Relaxed point defects in TaAgCs2Te4 (Fddd)

Each is one defect in a periodic cell, named by the atoms that it adds and removes. Nearby atoms may have rearranged, and its site needn't be the most stable one. Unless it was free, the lattice is the bulk crystal's, which may come from another functional.

One Ag vacancy (Ag7Cs16Ta8Te32), relaxed in r2SCAN+rVV10:
63
Lattice="12.7195 0 0 12.7195 15.1029 0 0 -7.5514 13.4133" pbc="T T T"
Ta 0 0 0
Ag 3.183 0 0
Ta 6.36 0 0
Ag 9.537 0 0
Ag 6.36 7.551 0
Ta 9.519 7.551 0
Ta 15.92 7.551 0
Te 14.362 6.083 1.442
Te 11.077 9.02 1.442
Te 7.821 1.549 1.537
Te 14.183 1.544 1.537
Te 17.618 13.554 1.537
Te 23.976 13.559 1.537
Te 8.05 5.995 1.553
Te 17.389 9.108 1.553
Cs 4.734 3.829 1.87
Cs 11.152 3.843 1.878
Cs 14.286 11.26 1.878
Cs 20.705 11.274 1.87
Cs 12.719 7.551 4.74
Cs 3.183 0.003 4.809
Cs 9.537 -0.003 4.809
Cs 19.079 7.551 4.779
Te 6.242 -2.239 5.162
Te 12.605 -2.224 5.174
Te 6.477 2.239 5.162
Te 12.834 2.224 5.174
Te 9.407 5.324 5.174
Te 15.758 5.31 5.157
Te 16.032 9.779 5.174
Te 22.4 9.793 5.157
Ag 1.598 -3.776 6.707
Ta 4.776 -3.776 6.707
Ag 7.963 -3.776 6.707
Ta 11.141 -3.776 6.707
Ta 7.943 3.776 6.707
Ag 11.122 3.776 6.707
Ta 14.298 3.776 6.707
Ag 17.476 3.776 6.707
Te 3.312 -2.227 8.239
Te 9.407 2.227 8.239
Te 12.834 5.328 8.239
Te 12.605 9.775 8.239
Te 9.681 -2.241 8.257
Te 15.758 2.241 8.257
Te 19.197 5.312 8.251
Te 18.962 9.791 8.251
Cs 6.36 0 8.635
Cs 15.902 7.548 8.604
Cs 22.256 7.555 8.604
Cs 12.719 0 8.674
Cs 7.985 -3.722 11.543
Cs 14.286 -3.708 11.535
Cs 11.152 3.708 11.535
Cs 17.454 3.722 11.543
Te 4.899 -6.003 11.877
Te 11.256 -6.007 11.876
Te 4.67 -1.556 11.861
Te 8.05 1.556 11.861
Te 14.183 6.007 11.876
Te 20.54 6.003 11.877
Te 11.077 -1.469 11.971
Te 14.362 1.469 11.971
